Relaxed surfaces of Sr2Al6O11 (Pnnm)

Miller indices refer to the conventional cell with roughly a = 4.9 Å, b = 21.9 Å, c = 8.4 Å. A slab's termination, or an adsorbate's site, needn't be the most stable one. Unless it was free, the lattice is the bulk crystal's, which may come from another functional.

A (103) slab (120 Al, 220 O and 40 Sr atoms), relaxed in r2SCAN with the first 120 atoms held:
380
Lattice="16.8876 0 0 0 21.9361 0 0 0 27.5636" pbc="T T F"
O 15.893 4.731 11.806
O 7.449 6.237 11.806
O 7.24 15.699 11.926
O 15.684 17.205 11.926
Al 16.533 15.663 11.996
Al 8.089 17.241 11.996
O 14.092 1.056 12.075
O 2.851 1.223 12.146
O 11.295 9.745 12.146
O 5.648 9.912 12.075
O 11.284 0.985 12.152
O 5.554 1.067 12.175
O 8.532 1.056 12.197
O 16.843 1.067 12.228
O 0.089 9.912 12.197
O 8.399 9.901 12.228
O 13.998 9.901 12.175
O 2.84 9.983 12.152
Sr 2.618 14.009 12.28
Sr 11.062 18.895 12.28
Al 7.081 4.695 12.574
Al 15.524 6.273 12.574
Al 5.598 15.663 12.56
Al 14.042 17.241 12.56
Sr 10.061 3.041 12.854
Sr 1.617 7.927 12.854
O 4.146 12.025 12.937
O 12.724 12.035 12.906
O 4.28 20.869 12.906
O 12.59 20.88 12.937
O 1.395 11.953 12.982
O 7.125 12.035 12.959
O 9.828 12.191 12.988
O 1.384 20.713 12.988
O 15.569 20.869 12.959
O 9.839 20.951 12.982
Al 13.034 4.695 13.138
Al 4.59 6.273 13.138
O 15.475 12.025 13.059
O 7.031 20.88 13.059
O 5.439 4.731 13.208
O 13.883 6.237 13.208
O 13.674 15.699 13.328
O 5.23 17.205 13.328
O 0.262 15.431 13.631
O 8.706 17.474 13.631
Al 13.985 1.632 13.712
O 14.025 3.371 13.667
O 5.582 7.597 13.667
Al 5.541 9.336 13.712
Al 5.614 12.6 13.671
O 5.554 14.339 13.683
Sr 8.61 14.357 13.687
Sr 0.166 18.547 13.687
O 13.998 18.565 13.683
Al 14.057 20.304 13.671
Al 0 0 13.782
Al 5.628 0 13.78
Al 8.444 0 13.782
Al 11.26 0 13.784
Al 0 10.968 13.782
Al 2.816 10.968 13.784
Al 8.444 10.968 13.782
Al 14.072 10.968 13.78
Al 2.83 1.632 13.893
O 2.89 3.371 13.881
Sr 16.722 3.389 13.877
O 8.181 4.463 13.932
O 16.625 6.506 13.932
Sr 8.278 7.579 13.877
O 11.334 7.597 13.881
Al 11.274 9.336 13.893
Al 11.346 12.6 13.851
O 11.306 14.339 13.897
O 2.862 18.565 13.897
Al 2.902 20.304 13.851
O 11.658 4.731 14.236
O 3.214 6.237 14.236
O 3.005 15.699 14.355
Al 12.298 15.663 14.425
Al 3.854 17.241 14.425
O 11.449 17.205 14.355
O 9.857 1.056 14.505
O 1.413 9.912 14.505
O 7.049 0.985 14.582
O 1.319 1.067 14.605
O 4.297 1.056 14.627
O 15.504 1.223 14.576
O 7.06 9.745 14.576
O 9.762 9.901 14.605
O 12.741 9.912 14.627
O 15.493 9.983 14.582
O 12.608 1.067 14.658
O 4.164 9.901 14.658
Sr 15.27 14.009 14.71
Sr 6.827 18.895 14.71
Al 2.846 4.695 15.004
Al 11.289 6.273 15.004
Al 1.363 15.663 14.989
Al 9.807 17.241 14.989
Sr 5.826 3.041 15.284
Sr 14.27 7.927 15.284
O 8.489 12.035 15.335
O 0.045 20.869 15.335
O 2.89 12.035 15.389
O 14.047 11.953 15.411
O 16.799 12.025 15.366
O 5.592 12.191 15.418
O 14.036 20.713 15.418
O 8.355 20.88 15.366
O 11.334 20.869 15.389
O 5.604 20.951 15.411
O 11.24 12.025 15.488
O 2.796 20.88 15.488
O 1.204 4.731 15.638
Al 8.798 4.695 15.568
O 9.648 6.237 15.638
Al 0.355 6.273 15.568
O 9.439 15.699 15.758
O 0.995 17.205 15.758
O 4.736 2.883 7.808
O 13.18 8.085 7.808
O 9.962 11.408 7.944
O 1.518 21.497 7.944
O 12.928 11.079 8.119
O 7.12 11.946 8.082
O 15.655 11.857 8.133
O 4.379 12.036 8.118
O 1.416 12.349 8.099
O 9.86 20.555 8.099
O 12.823 20.868 8.118
O 7.211 21.047 8.133
O 15.564 20.958 8.082
O 4.484 21.825 8.119
Sr 1.663 3.064 8.246
Sr 10.107 7.904 8.246
O 13.728 13.95 8.34
O 5.284 18.954 8.34
Al 13.008 15.426 8.385
Al 4.564 17.478 8.385
Al 4.703 4.443 8.485
Al 13.147 6.525 8.485
O 5.207 15.907 8.51
O 13.651 16.997 8.51
Al 5.2 1.45 8.732
Al 13.644 9.518 8.732
Al 14.097 12.283 8.68
Al 5.653 20.621 8.68
Sr 0.313 14.556 8.83
O 8.733 15.82 8.834
O 0.289 17.084 8.834
Sr 8.757 18.348 8.83
O 5.996 5.405 8.85
O 14.44 5.563 8.85
Al 8.46 11.091 8.878
Al 5.7 11.222 8.923
Al 0.239 11.366 8.878
Al 2.958 12.598 8.868
Al 11.402 20.306 8.868
Al 8.683 21.539 8.878
Al 14.144 21.682 8.923
Al 0.016 21.813 8.878
Al 2.792 0.053 9.021
O 11.239 3.376 9.046
O 2.795 7.592 9.046
Al 11.236 10.915 9.021
Sr 7.041 14.127 9.092
Sr 15.485 18.777 9.092
Sr 7.939 3.997 9.176
O 0.074 4.395 9.178
O 8.518 6.573 9.178
Sr 16.382 6.971 9.176
O 2.778 14.327 9.187
O 11.222 18.577 9.187
O 3.209 4.742 9.294
O 11.653 6.226 9.294
Al 11.262 1.709 9.375
Al 2.819 9.259 9.375
O 11.633 15.729 9.44
O 3.189 17.175 9.44
O 9.689 1.003 9.56
O 15.533 0.978 9.627
O 6.751 1.615 9.559
O 15.195 9.353 9.559
O 1.246 9.965 9.56
O 7.089 9.99 9.627
O 12.831 1.122 9.687
O 1.36 1.215 9.662
O 4.387 9.846 9.687
O 9.804 9.753 9.662
Al 3.909 15.477 9.657
Al 12.353 17.427 9.657
O 3.959 1.347 9.973
O 12.403 9.621 9.973
Sr 14.519 3.229 10.109
Sr 6.075 7.739 10.109
Al 9.872 15.691 10.099
Al 1.428 17.213 10.099
Al 11.31 4.696 10.165
Al 2.866 6.272 10.165
O 11.365 11.972 10.509
O 0.069 12.053 10.547
O 8.431 12.056 10.466
O 14.034 12.136 10.511
O 5.59 20.769 10.511
O 16.874 20.848 10.466
O 2.921 20.932 10.509
O 8.513 20.851 10.547
O 2.828 11.951 10.571
O 5.673 11.979 10.591
O 14.116 20.925 10.591
O 11.272 20.953 10.571
Al 0.48 4.649 10.837
Al 8.923 6.319 10.837
O 9.723 4.748 10.919
O 1.279 6.22 10.919
O 1.134 15.717 11.032
O 9.578 17.187 11.032
Al 9.867 12.615 11.236
O 10.039 14.342 11.2
O 1.595 18.562 11.2
Al 1.423 20.289 11.236
Al 7.038 1.648 11.347
Al 1.328 1.658 11.335
Al 9.772 9.31 11.335
Al 15.481 9.321 11.347
Al 4.276 10.985 11.329
Al 7.055 10.978 11.331
O 4.423 15.459 11.29
O 12.867 17.445 11.29
Al 12.72 21.919 11.329
Al 15.499 21.927 11.331
Al 4.2 0.085 11.382
O 7.124 3.394 11.449
O 15.568 7.574 11.449
Al 12.643 10.883 11.382
Al 1.414 11.024 11.375
Al 15.529 12.61 11.402
O 15.51 14.36 11.388
O 7.066 18.544 11.388
Al 7.086 20.294 11.402
Al 9.857 21.88 11.375
O 1.447 3.385 11.488
O 12.466 4.502 11.468
O 4.022 6.466 11.468
O 9.891 7.583 11.488
Sr 12.727 14.255 11.452
Sr 4.283 18.649 11.452
Sr 4.022 3.404 11.624
Sr 12.466 7.564 11.624
Sr 4.422 14.372 15.94
Sr 12.866 18.532 15.94
Sr 12.604 3.287 16.112
Sr 4.16 7.681 16.112
O 1.32 14.362 16.115
O 6.997 14.353 16.076
O 12.865 15.471 16.095
O 4.421 17.434 16.095
O 9.764 18.542 16.115
O 15.44 18.551 16.076
Al 1.388 0.01 16.233
Al 4.168 0.017 16.235
Al 7.03 0.056 16.189
Al 9.802 1.642 16.161
O 9.821 3.392 16.176
O 1.378 7.576 16.176
Al 1.358 9.326 16.161
Al 15.474 10.912 16.189
Al 9.832 10.959 16.233
Al 12.612 10.951 16.235
Al 4.244 11.053 16.181
Al 1.406 12.616 16.217
Al 7.116 12.626 16.229
Al 9.85 20.289 16.217
Al 15.56 20.278 16.229
Al 12.688 21.851 16.181
Al 15.465 1.647 16.327
O 4.021 4.491 16.273
O 12.465 6.477 16.273
Al 7.021 9.321 16.327
O 15.292 3.374 16.363
O 6.848 7.594 16.363
O 7.31 4.749 16.532
O 15.754 6.219 16.532
O 15.609 15.716 16.645
O 7.165 17.188 16.645
Al 7.964 15.617 16.726
Al 16.408 17.288 16.726
O 2.771 1.011 16.973
O 5.615 0.983 16.992
O 8.375 1.085 17.016
O 16.818 9.883 17.016
O 11.215 9.957 16.973
O 14.059 9.985 16.992
O 13.966 1.004 17.055
O 0.013 1.088 17.097
O 11.297 1.168 17.052
O 2.853 9.801 17.052
O 8.457 9.88 17.097
O 5.522 9.964 17.055
Al 14.022 15.664 17.399
Al 5.578 17.24 17.399
Al 15.459 4.723 17.464
Al 7.015 6.245 17.464
Sr 10.812 14.197 17.455
Sr 2.369 18.707 17.455
O 4.485 12.315 17.591
O 12.929 20.589 17.591
Al 4.535 4.509 17.907
Al 12.978 6.459 17.907
O 9.799 11.946 17.937
O 12.5 12.09 17.877
O 7.084 12.183 17.902
O 15.527 20.721 17.902
O 4.057 20.814 17.877
O 1.355 20.958 17.937
O 15.642 11.971 18.003
O 1.693 12.583 18.004
O 10.137 20.321 18.004
O 7.198 20.933 18.003
O 13.698 4.761 18.123
O 5.255 6.207 18.123
Al 14.069 12.677 18.188
Al 5.625 20.227 18.188
O 5.235 15.71 18.27
O 13.678 17.194 18.27
O 5.665 3.359 18.377
O 14.109 7.609 18.377
Sr 0.505 14.965 18.388
O 8.37 15.363 18.386
O 16.814 17.541 18.386
Sr 8.949 17.939 18.388
Sr 1.402 3.159 18.472
Sr 9.846 7.809 18.472
Al 5.651 11.021 18.543
O 14.092 14.344 18.518
O 5.649 18.56 18.518
Al 14.095 21.883 18.543
Al 2.744 0.254 18.64
Al 11.188 10.714 18.64
Al 16.871 0.123 18.686
Al 8.204 0.397 18.685
Al 5.486 1.63 18.696
Sr 8.131 3.588 18.733
O 16.599 4.852 18.729
O 8.155 6.116 18.729
Sr 16.574 7.38 18.733
Al 13.929 9.338 18.696
Al 16.648 10.571 18.685
Al 8.428 10.845 18.686
O 2.447 16.373 18.713
O 10.891 16.531 18.713
Al 3.244 12.418 18.832
Al 11.688 20.486 18.832
Al 11.234 1.315 18.883
Al 2.79 9.653 18.883
O 3.237 4.939 19.054
O 11.681 6.029 19.054
Al 3.741 15.411 19.079
Al 12.184 17.493 19.079
O 11.603 2.982 19.224
Al 12.324 4.458 19.179
Al 3.88 6.51 19.179
O 3.159 7.986 19.224
Sr 6.78 14.032 19.317
Sr 15.224 18.872 19.317
O 12.403 0.111 19.444
O 9.676 0.889 19.43
O 4.065 1.068 19.446
O 12.509 9.9 19.446
O 1.232 10.079 19.43
O 3.959 10.857 19.444
O 1.324 0.978 19.482
O 7.028 1.381 19.465
O 15.472 9.587 19.465
O 9.768 9.99 19.482
O 15.37 0.439 19.619
O 6.926 10.529 19.619
O 3.707 13.851 19.755
O 12.151 19.054 19.755

A (101) slab (72 Al, 132 O and 24 Sr atoms), relaxed in r2SCAN with the first 120 atoms held:
228
Lattice="9.7195 0 0 0 21.9361 0 0 0 29.6411" pbc="T T F"
O 7.183 3.371 11.93
O 2.324 7.597 11.93
O 5.675 12.035 11.922
Al 2.353 12.6 11.918
Al 7.213 20.304 11.918
O 0.816 20.869 11.922
Al 2.42 0 12.005
O 4.052 0.985 11.989
O 8.918 1.223 11.978
Al 7.171 1.632 11.99
Al 6.06 4.695 11.968
Al 1.2 6.273 11.968
Al 2.311 9.336 11.99
O 4.058 9.745 11.978
O 8.912 9.983 11.989
Al 7.28 10.968 12.005
O 0.715 12.025 12.015
O 2.308 14.339 11.958
O 7.167 18.565 11.958
O 5.575 20.88 12.015
Sr 8.783 14.009 12.211
Sr 3.923 18.895 12.211
Sr 3.343 3.041 13.208
Sr 8.203 7.927 13.208
Al 4.846 0 13.414
O 1.691 1.056 13.404
O 6.551 9.912 13.404
Al 9.706 10.968 13.414
O 8.075 11.953 13.43
O 3.208 12.191 13.441
Al 4.955 12.6 13.429
Al 0.095 20.304 13.429
O 8.068 20.713 13.441
O 3.215 20.951 13.43
O 6.451 1.067 13.497
Al 0.054 1.632 13.501
O 0.099 3.371 13.461
O 4.959 7.597 13.461
Al 4.913 9.336 13.501
O 1.591 9.901 13.497
O 4.943 14.339 13.489
Al 6.066 15.663 13.451
Al 1.207 17.241 13.451
O 0.083 18.565 13.489
O 5.417 4.731 13.607
O 0.557 6.237 13.607
O 0.436 15.699 13.815
O 5.296 17.205 13.815
Al 0.623 4.695 14.456
Al 5.482 6.273 14.456
O 7.419 15.431 14.559
O 2.559 17.474 14.559
O 3.992 1.056 14.74
O 8.852 9.912 14.74
Sr 2.503 14.357 14.655
Sr 7.363 18.547 14.655
Al 2.407 0 14.821
Al 7.267 0 14.821
Al 2.407 10.968 14.821
Al 7.267 10.968 14.821
O 0.853 12.035 14.767
O 5.713 20.869 14.767
O 8.82 1.067 14.874
O 3.96 9.901 14.874
O 5.682 12.025 14.901
O 0.822 20.88 14.901
Sr 7.171 3.389 14.986
Sr 2.311 7.579 14.986
O 2.255 4.463 15.082
O 7.115 6.506 15.082
Al 9.051 15.663 15.185
Al 4.191 17.241 15.185
O 9.237 4.731 15.826
O 4.377 6.237 15.826
O 4.257 15.699 16.034
O 9.116 17.205 16.034
O 3.223 12.035 16.144
Al 9.62 12.6 16.14
Al 4.76 20.304 16.14
O 8.082 20.869 16.144
Al 9.687 0 16.227
O 1.599 0.985 16.211
O 6.465 1.223 16.2
Al 4.718 1.632 16.212
O 4.73 3.371 16.152
Al 3.607 4.695 16.19
Al 8.467 6.273 16.19
O 9.59 7.597 16.152
Al 9.578 9.336 16.212
O 1.605 9.745 16.2
O 6.459 9.983 16.211
Al 4.827 10.968 16.227
O 7.982 12.025 16.237
O 9.574 14.339 16.18
O 4.714 18.565 16.18
O 3.122 20.88 16.237
Sr 6.33 14.009 16.433
Sr 1.47 18.895 16.433
Sr 0.891 3.041 17.43
Sr 5.75 7.927 17.43
Al 2.394 0 17.636
O 8.958 1.056 17.626
O 4.098 9.912 17.626
Al 7.253 10.968 17.636
O 3.998 1.067 17.719
Al 7.32 1.632 17.723
O 7.366 3.371 17.683
O 2.506 7.597 17.683
Al 2.461 9.336 17.723
O 8.858 9.901 17.719
O 5.622 11.953 17.652
O 0.755 12.191 17.663
Al 2.502 12.6 17.651
O 2.49 14.339 17.711
Al 3.614 15.663 17.673
Al 8.473 17.241 17.673
O 7.35 18.565 17.711
Al 7.362 20.304 17.651
O 5.615 20.713 17.663
O 0.762 20.951 17.652
O 1.579 10.221 7.735
O 8.349 11.941 7.664
Al 0.078 11.097 8.05
Sr 1.494 8.02 8.936
Al 7.4 12.484 9.022
O 2.55 18.669 9.031
O 4.132 0.958 9.176
Sr 6.031 3.077 9.202
O 9.058 9.821 9.175
O 5.718 12.074 9.243
O 7.343 14.276 9.194
O 0.734 20.893 9.239
O 2.479 3.41 9.32
O 7.318 7.506 9.258
O 3.891 9.845 9.343
Al 2.418 10.885 9.271
O 7.875 4.544 9.433
O 3.135 6.313 9.423
O 0.894 11.993 9.353
Al 2.307 20.319 9.391
Al 8.332 15.577 9.533
Al 3.491 17.338 9.526
Al 2.715 1.781 9.63
Al 7.578 9.135 9.601
O 2.953 15.744 9.588
O 7.74 17.18 9.579
Al 3.109 4.805 10.223
Al 7.927 6.129 10.153
Sr 4.948 14.05 10.326
O 4.958 17.643 10.328
Al 4.876 10.943 10.42
O 0.098 15.514 10.376
O 6.414 1.085 10.519
O 3.31 12.07 10.519
Sr 9.537 18.607 10.479
Al 4.895 0.163 10.646
O 1.494 1.065 10.632
Sr 4.766 7.695 10.598
O 1.512 9.89 10.572
Al 0.008 11.013 10.644
O 8.137 12.002 10.63
O 8.238 20.762 10.61
O 3.347 20.866 10.641
O 6.438 9.827 10.677
Al 9.677 21.79 10.676
O 9.581 6.391 10.814
Sr 9.631 3.611 10.85
O 4.715 4.301 10.867
Al 1.78 15.607 10.906
Al 6.583 17.295 10.914
O 6.855 6.204 11.591
O 2.03 4.743 11.659
O 1.868 17.218 11.747
O 6.692 15.74 11.763
O 2.981 4.772 17.878
O 7.805 6.25 17.894
O 7.643 15.711 17.982
O 2.818 17.172 18.051
Al 7.894 4.639 18.736
Al 3.09 6.327 18.727
Sr 0.042 14.579 18.791
O 4.959 15.269 18.774
O 0.092 17.359 18.827
Al 9.666 0.045 18.997
O 1.536 1.034 19.011
O 1.435 9.794 19.031
O 6.327 9.898 19
Al 9.716 10.822 18.965
Al 4.778 11.131 18.995
O 8.18 12.033 19.009
Sr 4.908 18.663 19.043
O 3.236 20.795 18.964
O 6.363 1.102 19.122
O 3.259 12.053 19.122
O 8.162 20.858 19.069
Sr 0.136 7.639 19.162
Al 4.798 21.911 19.222
Sr 4.725 3.082 19.316
O 9.576 4.546 19.265
O 4.716 6.675 19.313
Al 6.564 15.773 19.418
Al 1.746 17.097 19.488
Al 6.958 12.749 20.011
Al 2.096 20.103 20.04
Al 1.342 4.609 20.108
O 6.72 4.776 20.053
O 1.933 6.212 20.062
Al 6.182 6.37 20.115
O 1.798 15.512 20.208
O 6.539 17.281 20.218
O 8.779 1.025 20.288
Al 7.367 9.351 20.25
O 7.195 14.378 20.321
O 5.783 20.813 20.298
O 3.955 1.106 20.398
O 2.33 3.308 20.447
O 8.94 9.925 20.402
Sr 3.642 14.045 20.439
O 2.356 18.474 20.383
Al 7.255 21.853 20.37
O 5.542 11.926 20.465
O 0.615 20.789 20.466
Al 2.274 1.516 20.619
O 7.124 7.701 20.61
Sr 8.179 18.988 20.705
Al 9.596 0.129 21.591
O 8.095 21.189 21.906
O 1.325 0.973 21.977

A (031) slab (48 Al, 88 O and 16 Sr atoms), relaxed in r2SCAN with the first 60 atoms held:
152
Lattice="4.8827 0 0 0 33.4192 0 0 0 25.9776" pbc="T T F"
O 0.303 16.469 11.065
O 2.139 33.178 11.065
O 2.562 2.59 11.176
Sr 1.864 5.203 11.21
O 4.762 19.3 11.176
Sr 0.577 21.913 11.21
Al 4.301 2.816 11.324
Al 3.023 19.525 11.324
Al 0.042 12.576 11.43
Al 2.4 29.285 11.43
O 3.176 8.635 11.579
O 4.148 25.345 11.579
Al 2.441 10.369 11.673
Al 0 27.079 11.673
O 1.707 12.103 11.767
O 0.734 28.813 11.767
Al 4.841 8.163 11.917
Al 2.483 24.873 11.917
Al 1.86 1.213 12.023
Al 0.581 17.923 12.023
Sr 3.018 15.536 12.137
Sr 4.306 32.245 12.137
O 0.12 1.439 12.17
O 2.321 18.148 12.17
O 4.58 4.27 12.282
O 2.744 20.98 12.282
O 0.846 9.567 12.596
O 1.595 26.276 12.596
O 4.017 13.229 12.761
O 3.307 29.939 12.761
O 0.016 7.007 13.216
O 2.425 23.716 13.216
O 3.176 10.702 13.378
O 4.148 27.412 13.378
Al 2.441 12.481 13.511
Al 0 29.191 13.511
O 2.457 1.063 13.646
Al 4.301 5.42 13.59
O 4.867 17.773 13.646
Al 3.023 22.129 13.59
O 1.608 14.186 13.688
O 0.833 30.896 13.688
O 2.562 5.597 13.792
O 4.762 22.307 13.792
Al 4.841 10.433 13.892
Al 2.483 27.143 13.892
Sr 2.25 8.145 14.23
Sr 0.191 24.854 14.23
O 0.866 11.842 14.355
Al 0 13.54 14.431
O 1.576 28.552 14.355
Al 2.441 30.249 14.431
O 4.017 15.237 14.508
O 3.307 31.946 14.508
Sr 4.691 2.225 14.633
Sr 2.632 18.934 14.633
Al 0.042 16.646 14.971
Al 2.4 33.355 14.971
O 0.12 4.772 15.07
O 2.321 21.482 15.07
O 2.9 4.437 7.689
O 4.424 21.147 7.689
Al 2.261 6.053 8.026
Al 0.18 22.763 8.026
O 4.759 1.241 8.051
O 0.562 5.721 8.091
O 2.565 17.951 8.051
O 1.879 22.431 8.091
O 1.804 7.766 8.206
O 0.081 11.698 8.218
O 0.637 24.475 8.206
O 2.361 28.408 8.218
O 4.704 16.155 8.336
O 2.62 32.865 8.336
Al 3.021 16.387 8.417
Al 4.303 33.097 8.417
Sr 2.078 1.977 8.529
Sr 0.363 18.687 8.529
Al 4.274 4.625 8.728
Al 3.05 21.335 8.728
Al 0.152 7.34 8.945
Al 2.289 24.05 8.945
O 4.122 8.837 9.005
Sr 2.704 12.559 8.968
O 3.202 25.547 9.005
Sr 4.62 29.269 8.968
Al 0.063 10.442 9.341
O 2.226 15.166 9.319
Al 2.378 27.151 9.341
O 0.216 31.876 9.319
O 3.461 6.204 9.432
O 3.863 22.914 9.432
Al 0.515 15.338 9.732
Al 1.926 32.048 9.732
O 0.069 3.481 9.786
Al 2.5 8.457 9.789
O 2.373 20.19 9.786
Al 4.824 25.166 9.789
O 1.697 10.026 9.949
O 0.744 26.736 9.949
O 4.745 13.825 10.21
O 2.579 30.534 10.21
O 0.932 7.419 10.562
O 1.509 24.129 10.562
O 4.027 11.138 10.74
O 3.297 27.847 10.74
O 4.836 9.163 15.112
O 2.488 25.873 15.112
O 3.268 12.918 15.151
O 4.056 29.627 15.151
Al 1.879 4.888 15.283
Al 0.563 21.597 15.283
Al 2.478 14.584 15.381
O 1.728 16.365 15.392
Al 4.846 31.294 15.381
O 0.713 33.074 15.392
O 2.426 3.259 15.508
O 0.015 19.969 15.508
O 0.891 13.908 16.196
O 1.55 30.617 16.196
O 3.212 0.788 16.337
O 4.112 17.497 16.337
O 2.059 6.025 16.609
O 2.527 8.875 16.647
O 0.382 22.734 16.609
O 4.797 25.584 16.647
Al 4.273 9.267 16.828
Sr 1.928 11.541 16.822
Al 3.051 25.977 16.828
Sr 0.514 28.25 16.822
O 0.561 1.85 17.044
Al 2.295 2.236 16.986
O 1.88 18.56 17.044
Al 0.146 18.946 16.986
Al 0.045 0.09 17.072
O 3.305 15.118 17.069
Al 2.397 16.8 17.072
O 4.019 31.828 17.069
Al 1.618 7.544 17.213
Al 0.823 24.254 17.213
Al 0.122 15.001 17.322
Al 2.319 31.71 17.322
O 4.445 10.876 17.363
O 2.879 27.586 17.363
O 0.062 7.885 17.739
O 2.38 24.594 17.739
Sr 4.833 4.135 17.905
Sr 2.491 20.844 17.905
O 1.099 16.124 18.109
O 1.342 32.834 18.109
O 2.723 3.289 18.263
O 4.601 19.998 18.263

A (011) slab (48 Al, 88 O and 16 Sr atoms), relaxed in r2SCAN with the first 68 atoms held:
152
Lattice="4.8827 0 0 0 23.4909 0 0 0 30.7805" pbc="T T F"
O 1.608 11.162 12.169
O 0.833 22.908 12.169
O 2.562 5.111 12.353
O 4.762 16.857 12.353
Al 1.86 3.498 12.453
Al 0 10.242 12.521
Al 0.581 15.244 12.453
Al 2.441 21.988 12.521
Al 4.301 5.241 12.589
Al 3.023 16.986 12.589
O 0.12 3.628 12.69
O 2.321 15.373 12.69
O 3.274 9.322 12.874
O 4.049 21.068 12.874
O 4.017 11.705 13.386
O 3.307 23.45 13.386
Sr 1.864 7.402 13.609
Sr 0.577 19.148 13.609
O 2.457 2.603 13.816
Al 2.441 10.744 13.832
O 4.867 14.348 13.816
Al 0 22.489 13.832
O 4.58 6.075 14.118
O 0.866 9.732 14.142
O 2.744 17.82 14.118
O 1.576 21.477 14.142
Al 2.4 0.986 14.456
Al 0.042 12.731 14.456
O 0.734 0.506 14.784
O 1.707 12.252 14.784
Sr 4.691 3.165 15.233
Sr 2.632 14.91 15.233
O 3.176 10.259 15.548
O 4.148 22.004 15.548
Al 4.841 9.683 15.624
Al 2.483 21.429 15.624
Al 4.301 6.476 15.813
Al 3.023 18.221 15.813
O 3.287 1.142 16.008
O 4.037 12.888 16.008
O 2.562 6.537 16.075
O 4.762 18.283 16.075
O 0.016 8.052 16.228
O 2.425 19.797 16.228
Al 0 0 16.445
Al 2.441 11.745 16.445
O 2.457 3.693 16.662
O 4.867 15.439 16.662
O 0.12 5.208 16.816
O 2.321 16.954 16.816
O 0.846 10.603 16.883
O 1.595 22.349 16.883
Al 1.86 5.27 17.078
Al 0.581 17.015 17.078
O 0.734 1.487 17.343
Al 2.4 2.062 17.266
O 1.707 13.232 17.343
Al 0.042 13.808 17.266
Sr 2.25 8.58 17.658
Sr 0.191 20.326 17.658
O 3.176 11.239 18.106
O 4.148 22.984 18.106
Al 4.841 10.76 18.434
Al 2.483 22.505 18.434
O 3.307 2.014 18.749
O 4.017 13.759 18.749
O 2.139 5.67 18.773
O 0.303 17.416 18.773
O 0.141 5.291 7.805
O 2.929 7.258 7.777
O 2.3 17.036 7.805
O 4.395 19.003 7.777
Al 4.588 6.956 7.875
Al 2.736 18.702 7.875
Al 4.366 3.764 8.153
O 3.97 9.687 8.175
Al 2.958 15.51 8.153
O 3.354 21.433 8.175
O 2.695 3.662 8.338
O 4.629 15.407 8.338
Al 2.568 8.776 8.72
Al 4.756 20.522 8.72
O 0.267 2.537 8.989
O 2.174 14.283 8.989
O 2.569 0.732 9.053
O 0.742 7.624 9.079
O 4.755 12.478 9.053
O 1.699 19.37 9.079
Al 1.975 2.316 9.233
Al 4.833 10.751 9.247
Al 0.466 14.061 9.233
Al 2.491 22.496 9.247
O 1.61 10.103 9.528
O 0.832 21.849 9.528
Sr 2.103 5.65 9.781
Sr 0.338 17.396 9.781
O 3.093 8.121 10.389
O 4.231 19.867 10.389
Al 4.796 7.791 10.656
Al 2.528 19.537 10.656
O 2.215 2.708 10.948
O 4.018 10.628 10.872
O 0.227 14.453 10.948
O 3.306 22.374 10.872
Sr 4.288 1.189 11.065
Sr 3.036 12.935 11.065
O 0.014 6.12 11.211
Al 2.402 9.725 11.211
O 2.427 17.865 11.211
Al 0.039 21.47 11.211
O 0.856 8.73 11.768
O 1.586 20.475 11.768
Al 4.834 0.916 18.99
Sr 4.29 4.338 19.028
Al 2.49 12.661 18.99
Sr 3.034 16.084 19.028
O 0.052 9.254 19.274
O 2.389 20.999 19.274
O 1.598 0.152 19.482
O 0.844 11.898 19.482
Al 1.806 6.529 20.237
O 2.548 8.107 20.201
Al 0.636 18.275 20.237
O 4.776 19.853 20.201
O 1.092 2.871 20.266
O 0.036 6.516 20.312
O 1.35 14.616 20.266
O 2.405 18.262 20.312
Al 2.502 1.476 20.497
Al 4.284 8.191 20.5
Al 4.822 13.222 20.497
Al 3.04 19.937 20.5
O 4.153 0.68 20.71
O 3.171 12.425 20.71
O 3.406 2.961 21.375
O 3.918 14.706 21.375
Sr 1.502 10.42 21.471
Sr 0.939 22.165 21.471
Al 1.947 3.835 21.647
Al 0.494 15.58 21.647
Al 0.109 2.111 21.705
O 2.287 5.574 21.659
Al 2.333 13.856 21.705
O 0.154 17.319 21.659
O 1.515 1.015 22.005
O 0.927 12.76 22.005
O 4.752 8.566 22.12
O 2.572 20.312 22.12
O 0.636 3.611 22.745
Sr 4.623 5.997 22.657
O 1.805 15.357 22.745
Sr 2.701 17.742 22.657
